Relaxed point defects in Zn3Te2Se (Cc)

Each is one defect in a periodic cell, named by the atoms that it adds and removes. Nearby atoms may have rearranged, and its site needn't be the most stable one. Unless it was free, the lattice is the bulk crystal's, which may come from another functional.

La in place of one Zn atom (LaSe8Te16Zn23, charge +1), loosely relaxed in r2SCAN+rVV10:
48
Lattice="-6.0499 6.2947 6.8519 -6.0499 -6.2947 6.8519 8.4873 6.2947 6.8502" pbc="T T T"
Zn -1.24 3.008 3.437
Zn -1.281 -0.937 3.606
Se -2.435 1.074 4.367
Te 1.208 3.258 4.356
Zn -2.51 1.024 6.817
Zn -2.321 -2.828 7.038
Zn -5.931 -1.257 7.017
Zn 1.163 3.271 6.96
Zn 4.845 5.273 6.966
Zn -6.22 3.061 7.114
Zn -2.15 5.306 7.067
Te -0.032 1.077 7.67
Te 3.653 3.106 7.696
Se -3.62 -0.928 7.813
Te -3.646 3.219 7.808
Se 0.128 5.302 7.821
Se 7.057 5.011 8.004
Zn 0.01 1.112 10.247
Zn -3.658 -0.886 10.288
Zn 3.663 3.197 10.277
Zn -0.003 5.392 10.294
Zn -3.685 3.081 10.443
Zn 3.742 7.402 10.442
Zn -0.046 9.385 10.434
Zn -7.141 1.075 10.492
Zn -3.44 7.426 10.629
Se 2.417 1.127 10.732
Te -8.495 -1.053 11.248
Te -1.189 -0.989 11.208
Se -4.815 1.06 11.247
Te -1.179 3.224 11.174
Te -4.82 5.296 11.225
Te 2.449 5.285 11.246
Te -8.471 3.175 11.302
Se -1.099 7.351 11.292
Te 2.444 9.583 11.283
La -11.509 -0.053 13.268
Zn -4.842 1.005 13.717
Zn -1.168 7.247 13.745
Zn -1.051 3.176 13.785
Zn -4.645 5.284 13.829
Te 1.42 2.778 14.535
Se -2.287 5.209 14.51
Te -2.397 1.117 14.678
Te -5.915 3.191 14.679
Te 1.25 7.161 14.735
Te -9.263 1.219 14.887
Zn -2.422 5.381 16.891

La in place of one Zn atom (LaSe8Te16Zn23, charge -1), loosely relaxed in r2SCAN+rVV10:
48
Lattice="-6.0499 6.2947 6.8519 -6.0499 -6.2947 6.8519 8.4873 6.2947 6.8502" pbc="T T T"
Zn -1.274 3.005 3.465
Zn -1.225 -0.972 3.662
Se -2.457 1.036 4.325
Te 1.173 3.192 4.336
Zn 5.281 5.629 6.653
Zn -2.342 1.003 6.786
Zn -5.958 -1.235 6.926
Zn 1.212 3.173 6.969
Zn -2.219 5.315 7.047
Zn -2.344 -2.887 7.055
Zn -6.111 3.041 7.066
Te 3.771 3.367 7.525
Se -3.65 -0.935 7.682
Te -3.592 3.16 7.778
Se 0.094 5.258 7.757
Te -0.026 1.111 7.874
Zn -3.761 -0.986 10.145
Zn 3.74 3.201 10.11
Zn -0.014 5.323 10.234
Zn -7.157 1.053 10.426
Zn -3.674 3.011 10.415
Zn 3.714 7.408 10.373
Zn -0.087 9.342 10.375
Se 2.463 1.186 10.519
Zn -3.444 7.384 10.575
Te -1.315 -1.054 10.896
Te -1.169 3.15 11.148
Te -8.499 -1.066 11.235
Se -4.835 0.993 11.18
Te 2.451 5.259 11.152
Se -1.101 7.295 11.239
Te 2.423 9.604 11.241
Te -8.464 3.144 11.303
Te -4.775 5.243 11.256
Zn 0.23 1.013 11.887
Zn -4.837 0.937 13.66
Zn -1.229 7.377 13.717
Zn -1.167 3.324 13.763
Zn -4.736 5.386 13.878
Se -2.343 5.326 14.503
Te -2.386 1.134 14.607
Te 1.324 2.885 14.558
Te -5.901 3.135 14.609
Te 1.227 7.171 14.659
Te -9.4 1.193 14.833
Se 1.091 11.141 14.967
Zn -2.389 5.43 16.9
La -3.329 6.4 20.044

La in place of one Zn atom (LaSe8Te16Zn23, charge -3), loosely relaxed in r2SCAN+rVV10:
48
Lattice="-6.0499 6.2947 6.8519 -6.0499 -6.2947 6.8519 8.4873 6.2947 6.8502" pbc="T T T"
Zn -1.721 3.034 3.356
Zn -1.179 -1.009 3.748
Te 0.89 3.182 4.364
Se -2.389 0.939 4.503
Zn -5.996 -1.19 6.886
Zn -2.354 0.925 6.941
Zn 1.247 3.155 6.984
Zn -2.396 -2.972 7.082
Zn -6.258 3.074 7.2
Zn -2.187 5.295 7.272
Te 3.785 3.437 7.517
Se -3.704 -1.002 7.758
Te -3.65 3.111 7.826
Te 0.017 1.071 7.92
Se 0.132 5.242 7.871
Te -3.426 7.445 8.106
Se 7.255 5.055 8.176
Zn 3.555 3.37 10.109
Zn -3.914 -1.068 10.224
Zn 3.938 7.755 10.233
Zn 0.002 5.424 10.34
Se 2.633 1.187 10.386
Zn -3.678 2.983 10.442
Zn -7.273 1.095 10.54
Zn -0.273 9.37 10.479
Zn -3.59 7.46 10.693
Te -1.481 -1.03 10.953
Te -1.142 3.173 11.083
Te 2.487 5.54 11.145
Se -4.916 1.003 11.205
Zn 0.423 1.056 11.322
Te -8.585 3.201 11.325
Se -1.232 7.307 11.345
Te -4.75 5.196 11.371
Te 2.166 9.675 11.435
Te -8.551 -0.935 11.527
Zn -0.249 -0.16 13.295
Zn -4.837 0.886 13.667
Zn -1.174 3.297 13.679
Zn -1.334 7.376 13.866
Zn -4.719 5.281 13.996
Te -2.342 1.023 14.449
Te 1.364 2.871 14.447
Se -2.345 5.252 14.581
Te -5.944 3.054 14.695
Te 1.156 7.158 14.776
Zn -1.645 3.85 16.526
La -3.126 6.291 19.787

La in place of one Zn atom (LaSe8Te16Zn23, charge -2, atomic moments summing to 0.6 μB), loosely relaxed in r2SCAN+rVV10:
48
Lattice="-6.0499 6.2947 6.8519 -6.0499 -6.2947 6.8519 8.4873 6.2947 6.8502" pbc="T T T"
Zn -1.291 2.996 3.476
Zn -1.285 -0.914 3.798
Se -2.5 1.09 4.445
Te 1.147 3.161 4.376
Zn -2.403 1.026 6.901
Zn -6.012 -1.243 6.969
Zn 1.228 3.097 7.029
Zn -2.415 -2.963 7.1
Zn -2.194 5.278 7.085
Te 3.747 3.38 7.534
Se -3.684 -0.968 7.705
Te -3.648 3.188 7.815
Se 0.114 5.219 7.784
Te -0.047 1.052 7.944
Se 6.987 4.929 8.315
Zn 3.73 3.214 10.086
Zn -3.764 -1.027 10.157
Zn -0.028 5.313 10.263
Zn -7.185 1.069 10.437
Zn -3.676 3.017 10.437
Zn 3.722 7.37 10.367
Zn -0.111 9.331 10.351
Se 2.59 1.135 10.628
Zn -3.45 7.365 10.588
Te -1.37 -1.14 11.017
Te 2.418 9.548 11.115
Se -4.844 0.977 11.173
Te -1.163 3.128 11.177
Te 2.441 5.237 11.182
Te -8.497 -1.073 11.256
Te -4.794 5.238 11.298
Se -1.107 7.282 11.265
Zn 0.301 0.929 11.433
Te -8.505 3.134 11.364
Zn -0.305 -0.074 13.515
Zn -4.843 0.895 13.646
Zn -1.15 3.28 13.8
Zn -1.275 7.396 13.759
Zn -4.739 5.338 13.914
Zn 2.224 9.477 13.908
Se -2.33 5.299 14.482
Te -2.39 1.086 14.599
Te 1.336 2.831 14.586
Te -5.943 3.094 14.593
Te 1.215 7.219 14.663
Te -9.473 1.114 14.849
Zn -2.4 5.333 16.877
La -3.253 6.073 20.073

La in place of one Zn atom (LaSe8Te16Zn23, atomic moments summing to 0.6 μB), loosely relaxed in r2SCAN+rVV10:
48
Lattice="-6.0499 6.2947 6.8519 -6.0499 -6.2947 6.8519 8.4873 6.2947 6.8502" pbc="T T T"
Zn -1.252 3.032 3.428
Zn -1.346 -0.905 3.662
Se -2.45 1.118 4.419
Te 1.213 3.25 4.353
Zn -2.506 1.028 6.859
Zn -5.954 -1.257 7.041
Zn 1.169 3.262 6.957
Zn 4.808 5.291 6.994
Zn -2.373 -2.868 7.052
Zn -6.273 3.174 7.118
Zn -2.108 5.297 7.088
Te -0.02 1.072 7.695
Te 3.647 3.098 7.712
Se -3.629 -0.934 7.824
Te -3.586 3.217 7.827
Se 0.174 5.318 7.813
Se 6.933 5.106 8.121
Zn -3.653 -0.887 10.296
Zn 0.059 1.091 10.278
Zn 3.637 3.155 10.301
Zn 0.022 5.385 10.288
Zn -3.665 3.099 10.445
Zn 3.758 7.387 10.407
Zn -0.037 9.392 10.407
Zn -7.148 1.095 10.474
Zn -3.439 7.409 10.591
Se 2.441 1.087 10.8
Te -8.478 -1.039 11.239
Te -1.187 -0.996 11.223
Se -4.815 1.074 11.227
Te -1.156 3.217 11.176
Te -4.845 5.298 11.222
Te 2.464 9.557 11.156
Te -8.495 3.17 11.319
Te 2.465 5.282 11.253
Se -1.09 7.354 11.26
La -11.468 -0.373 13.267
Zn -4.839 1.035 13.695
Zn -1.141 7.275 13.712
Zn -1.008 3.197 13.795
Zn -4.639 5.29 13.821
Te 1.435 2.771 14.547
Se -2.267 5.236 14.454
Te -2.41 1.152 14.649
Te -5.947 3.204 14.649
Te 1.274 7.218 14.711
Te -9.315 1.186 14.861
Zn -2.437 5.371 16.837

La in place of one Zn atom (LaSe8Te16Zn23, charge +1), relaxed in HSE06:
48
Lattice="-6.0499 6.2947 6.8519 -6.0499 -6.2947 6.8519 8.4873 6.2947 6.8502" pbc="T T T"
Zn -1.243 3.013 3.44
Zn -1.285 -0.942 3.594
Se -2.436 1.073 4.366
Te 1.207 3.257 4.351
Zn -2.515 1.037 6.82
Zn -2.324 -2.83 7.037
Zn -5.924 -1.275 7.014
Zn 1.166 3.268 6.958
Zn 4.846 5.278 6.959
Zn -6.219 3.051 7.113
Zn -2.151 5.314 7.063
Te -0.035 1.076 7.675
Te 3.656 3.107 7.702
Se -3.618 -0.924 7.813
Te -3.652 3.235 7.806
Se 0.129 5.304 7.817
Se 7.07 5.02 7.986
Zn -3.655 -0.887 10.288
Zn 0.018 1.112 10.257
Zn 3.657 3.197 10.288
Zn -0.001 5.388 10.293
Zn -3.683 3.085 10.441
Zn 3.737 7.412 10.443
Zn -0.038 9.387 10.438
Zn -7.146 1.066 10.496
Zn -3.449 7.422 10.615
Se 2.423 1.12 10.774
Te -1.189 -0.987 11.205
Se -4.816 1.062 11.244
Te -1.179 3.221 11.176
Te -4.828 5.297 11.222
Te 2.449 5.29 11.248
Te -8.507 -1.054 11.254
Te -8.473 3.171 11.302
Se -1.103 7.352 11.285
Te 2.448 9.595 11.293
La -11.519 -0.048 13.278
Zn -4.834 1.009 13.713
Zn -1.16 7.247 13.74
Zn -1.038 3.172 13.787
Zn -4.646 5.286 13.827
Te 1.434 2.754 14.537
Se -2.281 5.207 14.51
Te -2.392 1.12 14.679
Te -5.915 3.19 14.681
Te 1.255 7.145 14.735
Te -9.296 1.219 14.868
Zn -2.421 5.382 16.894

La in place of one Zn atom (LaSe8Te16Zn23, atomic moments summing to 0.5 μB), relaxed in HSE06:
48
Lattice="-6.0499 6.2947 6.8519 -6.0499 -6.2947 6.8519 8.4873 6.2947 6.8502" pbc="T T T"
Zn -1.254 3.043 3.427
Zn -1.347 -0.906 3.649
Te 1.212 3.241 4.347
Se -2.451 1.122 4.417
Zn -2.519 1.046 6.861
Zn -5.949 -1.269 7.032
Zn 1.166 3.253 6.953
Zn 4.82 5.292 6.987
Zn -2.382 -2.874 7.057
Zn -6.28 3.169 7.123
Zn -2.108 5.312 7.078
Te -0.026 1.064 7.693
Te 3.645 3.101 7.716
Se -3.628 -0.928 7.825
Te -3.605 3.249 7.819
Se 0.175 5.317 7.813
Se 6.964 5.126 8.096
Zn -3.651 -0.894 10.3
Zn 0.069 1.091 10.279
Zn 3.636 3.139 10.312
Zn 0.02 5.383 10.292
Zn -3.668 3.105 10.441
Zn 3.751 7.395 10.416
Zn -0.027 9.393 10.408
Zn -7.152 1.085 10.482
Zn -3.44 7.404 10.57
Se 2.444 1.074 10.84
Te -8.5 -1.039 11.246
Te -1.183 -0.994 11.22
Se -4.813 1.074 11.229
Te -1.157 3.212 11.175
Te -4.849 5.303 11.216
Te 2.468 5.277 11.249
Te 2.469 9.577 11.184
Te -8.493 3.168 11.324
Se -1.091 7.356 11.261
La -11.462 -0.368 13.256
Zn -4.838 1.041 13.701
Zn -1.137 7.276 13.717
Zn -0.994 3.192 13.792
Zn -4.633 5.289 13.814
Te 1.45 2.75 14.548
Se -2.259 5.23 14.456
Te -2.404 1.152 14.654
Te -5.952 3.209 14.652
Te 1.277 7.202 14.717
Te -9.354 1.178 14.838
Zn -2.44 5.374 16.841

La in place of one Zn atom (LaSe8Te16Zn23, charge -1), relaxed in HSE06:
48
Lattice="-6.0499 6.2947 6.8519 -6.0499 -6.2947 6.8519 8.4873 6.2947 6.8502" pbc="T T T"
Zn -1.271 3 3.456
Zn -1.217 -0.963 3.653
Se -2.458 1.038 4.334
Te 1.165 3.187 4.344
Zn 5.325 5.68 6.637
Zn -2.333 1.01 6.802
Zn -5.958 -1.255 6.923
Zn 1.211 3.158 6.984
Zn -2.22 5.32 7.048
Zn -2.349 -2.899 7.061
Zn -6.098 3.018 7.061
Te 3.77 3.392 7.527
Se -3.65 -0.936 7.682
Te -3.587 3.165 7.781
Se 0.096 5.257 7.761
Te -0.026 1.099 7.933
Zn -3.775 -0.993 10.146
Zn 3.751 3.215 10.108
Zn -0.003 5.321 10.239
Zn -7.167 1.055 10.426
Zn -3.681 3.013 10.411
Zn 3.71 7.422 10.376
Zn -0.085 9.341 10.379
Se 2.489 1.185 10.556
Zn -3.447 7.392 10.559
Te -1.322 -1.057 10.887
Te -1.177 3.157 11.145
Te -8.494 -1.073 11.238
Se -4.84 0.992 11.18
Te 2.459 5.265 11.154
Se -1.103 7.291 11.243
Te 2.419 9.619 11.246
Te -8.459 3.152 11.31
Te -4.771 5.251 11.255
Zn 0.228 1.013 11.779
Zn -4.829 0.938 13.663
Zn -1.243 7.39 13.727
Zn -1.163 3.321 13.76
Zn -4.747 5.387 13.88
Te 1.324 2.855 14.547
Se -2.345 5.325 14.507
Te -2.379 1.135 14.606
Te -5.903 3.133 14.616
Te 1.224 7.153 14.654
Te -9.451 1.183 14.81
Se 1.104 11.128 14.956
Zn -2.383 5.423 16.906
La -3.36 6.399 20.058

La in place of one Zn atom (LaSe8Te16Zn23, charge -3), relaxed in HSE06:
48
Lattice="-6.0499 6.2947 6.8519 -6.0499 -6.2947 6.8519 8.4873 6.2947 6.8502" pbc="T T T"
Zn -1.761 3.014 3.344
Zn -1.168 -1.013 3.733
Te 0.868 3.177 4.361
Se -2.382 0.923 4.521
Zn -5.994 -1.216 6.876
Zn -2.349 0.938 6.963
Zn 1.257 3.135 6.984
Zn -2.405 -2.976 7.085
Zn -6.251 3.063 7.203
Zn -2.179 5.295 7.282
Te 3.794 3.465 7.512
Se -3.703 -0.999 7.757
Te -3.649 3.121 7.826
Se 0.148 5.234 7.872
Te 0.02 1.068 7.974
Se 7.282 5.061 8.159
Zn 3.549 3.374 10.105
Zn -3.928 -1.078 10.226
Zn 3.965 7.784 10.234
Zn 0.012 5.42 10.347
Se 2.665 1.165 10.39
Zn -3.668 2.98 10.442
Zn -7.286 1.093 10.543
Zn -0.264 9.377 10.491
Zn -3.598 7.464 10.679
Te -1.483 -1.02 10.934
Te -1.133 3.163 11.075
Te 2.501 5.556 11.141
Se -4.921 1.003 11.206
Zn 0.431 1.038 11.286
Te -8.591 3.205 11.323
Se -1.235 7.305 11.348
Te -4.742 5.195 11.369
Te 2.173 9.723 11.444
Te -8.568 -0.933 11.545
Zn -0.264 -0.187 13.287
Zn -4.835 0.895 13.671
Zn -1.159 3.282 13.67
Zn -1.333 7.39 13.877
Zn -4.734 5.287 14.001
Te 1.368 2.832 14.443
Te -2.336 1.023 14.457
Se -2.344 5.25 14.559
Te -5.95 3.061 14.707
Te 1.16 7.139 14.774
Te -9.518 1.138 14.934
Zn -1.68 3.921 16.549
La -3.14 6.303 19.776

La in place of one Zn atom (LaSe8Te16Zn23, charge -2, atomic moments summing to 0.5 μB), loosely relaxed in HSE06:
48
Lattice="-6.0499 6.2947 6.8519 -6.0499 -6.2947 6.8519 8.4873 6.2947 6.8502" pbc="T T T"
Zn -1.292 2.997 3.469
Zn -1.275 -0.914 3.793
Se -2.501 1.088 4.447
Te 1.143 3.162 4.378
Zn -2.396 1.033 6.91
Zn -6.015 -1.258 6.964
Zn 1.236 3.087 7.034
Zn -2.419 -2.962 7.094
Zn -2.191 5.282 7.084
Te 3.757 3.411 7.526
Se -3.686 -0.962 7.703
Te -3.662 3.205 7.815
Se 0.121 5.219 7.777
Te -0.037 1.041 7.981
Se 7.01 4.93 8.302
Zn 3.729 3.211 10.082
Zn -3.767 -1.03 10.159
Zn -0.019 5.305 10.259
Zn -7.188 1.074 10.438
Zn -3.678 3.017 10.437
Zn 3.716 7.38 10.369
Zn -0.102 9.331 10.359
Se 2.596 1.127 10.637
Zn -3.455 7.367 10.587
Te -1.367 -1.141 11.018
Te 2.42 9.565 11.146
Se -4.849 0.976 11.171
Te -1.163 3.124 11.172
Te 2.447 5.241 11.18
Te -8.498 -1.071 11.26
Te -4.788 5.237 11.301
Se -1.107 7.274 11.259
Zn 0.306 0.928 11.427
Te -8.505 3.142 11.354
Zn -0.322 -0.089 13.516
Zn -4.843 0.903 13.645
Zn -1.146 3.278 13.795
Zn -1.276 7.41 13.758
Zn -4.743 5.332 13.918
Zn 2.225 9.464 13.913
Se -2.327 5.305 14.477
Te -2.394 1.089 14.603
Te 1.337 2.802 14.573
Te -5.954 3.089 14.601
Te 1.214 7.201 14.666
Te -9.486 1.112 14.844
Zn -2.398 5.329 16.878
La -3.278 6.094 20.056

One interstitial Cu atom (CuSe8Te16Zn24), relaxed in r2SCAN+rVV10 with the lattice free:
49
Lattice="6.0513 6.3093 -6.8759 6.079 -6.3401 -6.8799 -8.5241 18.9906 -6.8472" pbc="T T T"
Zn 6.132 11.701 -17.199
Zn 2.468 18.073 -17.211
Se 5 13.682 -16.329
Te 1.26 15.902 -16.256
Se 1.256 19.996 -16.264
Se 8.581 7.315 -16.241
Cu 2.192 14.041 -14.465
Zn 1.459 11.675 -13.678
Zn 8.464 3.26 -13.629
Zn 4.883 9.591 -13.629
Zn 1.141 16.137 -13.58
Zn -2.324 17.97 -13.602
Zn -2.447 22.313 -13.619
Te 0.091 9.553 -12.863
Se 7.345 5.313 -12.841
Te 3.696 7.396 -12.83
Se 3.736 11.57 -12.755
Te 0.031 13.788 -12.805
Se 0.005 18.083 -12.797
Zn 7.287 5.356 -10.368
Zn 0.07 9.395 -10.258
Zn 3.68 11.682 -10.286
Zn 7.454 1.061 -10.244
Zn 3.66 3.031 -10.159
Zn 3.81 7.384 -10.205
Zn 0.186 13.739 -10.154
Zn -3.621 15.674 -10.216
Zn -3.444 20.029 -10.111
Te 6.173 -1.06 -9.374
Te 6.15 3.192 -9.392
Te 2.525 5.259 -9.364
Se 6.139 7.325 -9.407
Te 2.517 9.519 -9.367
Te -1.126 11.593 -9.402
Te -1.141 15.878 -9.378
Te -4.812 17.885 -9.427
Zn -1.382 7.272 -6.986
Zn 6.081 -5.355 -6.94
Zn 2.482 0.97 -6.876
Zn -4.845 13.707 -6.907
Zn -1.049 11.642 -6.78
Zn 2.56 5.328 -6.737
Te 4.925 -3.192 -5.981
Se 4.906 5.341 -5.961
Te 1.16 7.414 -5.977
Te 4.934 1.112 -5.91
Te 1.313 3.141 -5.943
Te -2.381 9.53 -5.911
Zn 1.203 3.048 -3.329

One interstitial Ni atom (NiSe12Te24Zn36), relaxed in r2SCAN+rVV10 with the lattice free:
73
Lattice="-0.0046 12.5656 -0.0045 -8.5191 -6.2772 -6.8564 -4.8344 -12.5688 13.7102" pbc="T T T"
Zn -8.374 -1.039 -6.728
Zn -8.534 3.269 -6.738
Zn -6.021 -0.906 -3.449
Zn -9.58 1.052 -3.319
Zn -6.042 2.979 -3.305
Zn -5.904 7.334 -3.274
Te -7.315 5.184 -2.57
Te -7.305 -3.052 -2.534
Te -3.586 -1.071 -2.499
Se -7.256 1.002 -2.497
Te -3.581 3.186 -2.494
Se -3.57 7.286 -2.503
Ni -7.247 -5.247 -1.21
Zn -7.303 0.944 -0.014
Zn -3.673 7.219 -0.028
Zn -10.939 -9.281 0.111
Zn -7.108 -7.312 0.117
Zn -7.304 -3.04 0.106
Zn -10.783 -1.052 0.125
Zn -3.508 -1.053 0.123
Zn -3.651 3.261 0.123
Te -8.448 -9.432 0.91
Te -4.819 -3.182 0.927
Se -8.46 -1.022 0.924
Se -1.185 -1.009 0.913
Te -4.833 1.059 0.919
Te -1.169 3.1 0.921
Se -4.798 5.261 0.949
Te -1.19 7.345 0.921
Te -8.557 -5.215 0.966
Zn -12.139 -7.219 3.409
Zn -4.843 -7.237 3.424
Zn -8.5 -0.95 3.402
Zn -1.255 -0.947 3.384
Zn -8.51 -9.543 3.527
Zn -12.15 -3.277 3.537
Zn -4.864 -3.271 3.54
Zn -4.729 1.046 3.54
Zn -1.268 3.01 3.532
Zn -11.982 -11.516 3.551
Zn -8.316 -5.235 3.61
Se -2.411 1.001 4.348
Se -9.66 -11.557 4.352
Te -9.676 -7.342 4.363
Se -6.005 -5.282 4.373
Te -9.669 -3.108 4.358
Te -2.386 -3.113 4.353
Te -6.039 -1.069 4.352
Te -6.036 3.178 4.351
Te -2.391 5.226 4.361
Zn -9.706 -11.617 6.833
Zn -2.477 0.941 6.82
Zn -13.342 -17.907 6.853
Zn -6.046 -5.341 6.854
Zn -6.087 -9.292 6.97
Zn -9.57 -7.322 6.992
Zn -9.73 -3.018 6.976
Zn -5.93 -1.055 6.973
Se -10.881 -13.567 7.786
Te -7.242 -11.504 7.786
Te -10.881 -9.461 7.787
Se -7.24 -7.285 7.786
Te -10.889 -5.215 7.818
Te -3.577 -5.218 7.787
Te -7.239 -3.185 7.777
Se -3.612 -1.016 7.786
Te -3.611 3.11 7.778
Zn -7.238 -7.227 10.262
Zn -7.107 -11.519 10.408
Zn -7.253 -3.281 10.389
Te -4.779 -7.354 11.215
Te -4.776 -3.107 11.212
Se -4.793 1.001 11.221

One interstitial F atom (FSe12Te24Zn36), relaxed in r2SCAN+rVV10 with the lattice free:
73
Lattice="-8.4892 6.3003 -6.8436 -8.485 -6.3053 -6.8533 -4.831 -12.5934 13.695" pbc="T T T"
Zn -14.399 1.004 -9.852
Te -15.823 -1.184 -9.447
Se -11.965 1.013 -9.425
Te -12.105 -3.104 -9.347
Zn -12.403 0.931 -6.955
Zn -15.817 -5.302 -6.841
Zn -12.129 -3.056 -6.719
Zn -8.389 -1.016 -6.703
Zn -8.549 3.234 -6.711
Te -13.324 -5.243 -5.933
Te -9.644 -3.205 -5.93
Te -9.78 1.06 -5.947
Se -13.245 -1.106 -5.805
Zn -9.78 -7.283 -3.485
Zn -16.989 -7.245 -3.434
Zn -6.097 -0.948 -3.449
Zn -13.38 -9.581 -3.279
Zn -13.199 -5.249 -3.313
Zn -9.741 -3.279 -3.314
Zn -9.574 1.05 -3.34
Zn -6.1 2.962 -3.332
Te -18.142 -9.417 -2.475
Te -10.901 -9.442 -2.486
Te -14.524 -7.355 -2.487
Se -10.885 -5.302 -2.499
Te -14.529 -3.14 -2.477
Te -7.271 -3.082 -2.506
Te -10.875 -1.067 -2.467
Te -3.623 -1.077 -2.507
Se -7.265 0.989 -2.484
F -5.869 -5.447 -0.868
Zn -14.553 -11.651 -0.015
Zn -6.973 -7.114 -0.01
Zn -10.937 -5.35 -0.012
Zn -18.241 -9.351 0.148
Zn -10.884 -9.314 0.135
Zn -14.405 -7.338 0.128
Zn -7.288 -3.011 0.118
Zn -3.51 -1.039 0.118
Zn -10.766 -1.041 0.15
Te -12.085 -11.523 0.925
Te -15.721 -9.472 0.894
Te -8.394 -9.378 0.893
Se -12.088 -7.311 0.936
Te -12.097 -3.178 0.933
Se -1.19 -1.012 0.898
Te -19.352 -11.539 1.045
Te -8.5 -5.197 0.95
Te -4.814 -3.124 0.978
Se -8.456 -0.985 0.951
Zn -15.715 -13.561 3.376
Zn -12.114 -7.23 3.416
Zn -11.982 -11.547 3.546
Zn -8.513 -9.569 3.493
Zn -15.728 -9.547 3.502
Zn -4.853 -7.276 3.475
Zn -8.361 -5.248 3.558
Zn -12.131 -3.286 3.551
Se -9.656 -11.581 4.341
Te -13.272 -13.679 4.357
Te -13.266 -9.399 4.355
Te -9.661 -7.365 4.372
Se -13.294 -5.287 4.372
Se -6.039 -5.3 4.362
Zn -9.699 -11.658 6.818
Zn -13.27 -17.961 6.851
Zn -6.093 -9.332 6.973
Zn -9.582 -7.32 7.002
Se -10.879 -13.602 7.768
Te -7.244 -11.537 7.797
Te -10.87 -9.5 7.75
Se -7.234 -7.314 7.76
Zn -7.139 -11.536 10.427

One interstitial N atom (NSe12Te24Zn36, net moment 1 μB), relaxed in r2SCAN+rVV10 with the lattice free:
73
Lattice="-0.0118 12.6315 -0.0549 -8.541 -6.2781 -6.8955 -4.7117 -12.6865 13.7277" pbc="T T T"
Zn -8.407 -1.043 -6.78
Zn -8.577 3.286 -6.84
Zn -9.701 -7.247 -3.494
Zn -9.646 -3.331 -3.404
Zn -6.115 -1.025 -3.441
Zn -5.619 7.095 -3.412
Zn -9.556 1.041 -3.34
Zn -6.147 2.967 -3.345
Te -7.138 -3.306 -2.618
Te -3.649 3.196 -2.557
Te -7.256 5.214 -2.568
Te -3.635 -1.088 -2.518
Se -7.255 0.956 -2.495
Se -3.434 7.293 -2.416
Zn -10.888 -5.408 -0.08
Zn -7.278 -3.091 -0.003
Zn -10.744 -1.076 0.021
Zn -7.29 0.946 -0.017
Zn -3.611 7.234 0.034
Zn -10.898 -9.361 0.066
Zn -7.14 -7.379 0.113
Zn -3.526 -1.092 0.106
Zn -3.721 3.28 0.057
Se -8.422 -1.057 0.839
Te -8.448 -5.27 0.928
Te -4.816 -3.227 0.918
Se -1.194 -1.05 0.902
Te -4.816 1.046 0.905
Te -1.237 3.095 0.86
Se -4.835 5.287 0.897
Te -1.153 7.358 0.939
Te -8.442 -9.501 0.967
Zn -8.418 -0.949 3.31
Zn -12.032 -7.297 3.356
Zn -4.778 -7.319 3.432
Zn -12.069 -3.325 3.438
Zn -11.912 -11.611 3.484
Zn -4.812 -3.322 3.533
Zn -4.667 1.024 3.528
Zn -8.501 -9.511 3.606
Zn -8.29 -5.316 3.564
Se -9.593 -11.618 4.295
Se -5.953 -5.349 4.348
Te -2.318 -3.154 4.345
Te -9.581 -3.115 4.26
Te -5.974 -1.107 4.329
Se -2.336 0.975 4.334
Te -5.99 3.167 4.304
Te -2.307 5.164 4.296
Te -9.658 -7.324 4.549
Zn -9.638 -11.656 6.756
Zn -5.99 -5.452 6.821
Zn -9.569 -2.777 6.84
Zn -5.962 -9.418 6.971
Zn -5.86 -1.143 6.96
Zn -9.494 -7.415 7.284
Te -11.307 -4.658 7.551
Te -7.184 -11.624 7.71
Te -3.495 3.056 7.723
Se -10.808 -13.544 7.792
Te -10.836 -9.583 7.773
Se -7.081 -7.417 7.812
Te -3.518 -5.306 7.759
Te -7.192 -3.287 7.761
Se -3.526 -1.08 7.768
N -10.108 -5.979 8.415
Zn -7.131 -11.639 10.308
Zn -7.079 -7.353 10.279
Zn -7.164 -3.346 10.386
Se -4.801 0.942 10.972
Te -4.633 -7.47 11.226
Te -4.672 -3.186 11.172
Zn -4.985 -11.826 13.428
